Relaxed crystal structures

SrBeAsH (P4/nmm), relaxed in r2SCAN:
{"group": "P4/nmm", "origin": 2, "cell": {"a": 3.906, "c": 8.926}, "sites": [["Sr", "2c", 0.25, 0.25, 0.3371], ["Be", "2a", 0.75, 0.25, 0], ["As", "2c", 0.25, 0.25, 0.853], ["H", "2b", 0.75, 0.25, 0.5]]}

SrBeAsH (P3m1), relaxed in r2SCAN:
{"group": "P3m1", "cell": {"a": 4.001, "c": 4.714}, "sites": [["Sr", "1a", 0, 0, 0], ["Be", "1c", "2/3", "1/3", 0.5673], ["As", "1b", "1/3", "2/3", 0.4663], ["H", "1c", "2/3", "1/3", 0.8769]]}

SrMgBiH (P3m1), relaxed in r2SCAN:
{"group": "P3m1", "cell": {"a": 4.735, "c": 5.103}, "sites": [["Sr", "1a", 0, 0, 0], ["Mg", "1c", "2/3", "1/3", 0.5607], ["Bi", "1b", "1/3", "2/3", 0.4357], ["H", "1c", "2/3", "1/3", 0.9316]]}

SrMg3Sb2H2 (P-3m1), relaxed in r2SCAN:
{"group": "P-3m1", "cell": {"a": 4.501, "c": 10.093}, "sites": [["Mg", "1a", 0, 0, 0], ["Sr", "1b", 0, 0, 0.5], ["Sb", "2d", "1/3", "2/3", 0.1708], ["Mg", "2d", "2/3", "1/3", 0.2533], ["H", "2d", "2/3", "1/3", 0.4404]]}

SrMg2SiH2 (P-3m1), relaxed in r2SCAN:
{"group": "P-3m1", "cell": {"a": 4.428, "c": 6.749}, "sites": [["Si", "1a", 0, 0, 0], ["Sr", "1b", 0, 0, 0.5], ["Mg", "2d", "1/3", "2/3", 0.1248], ["H", "2d", "1/3", "2/3", 0.4085]]}
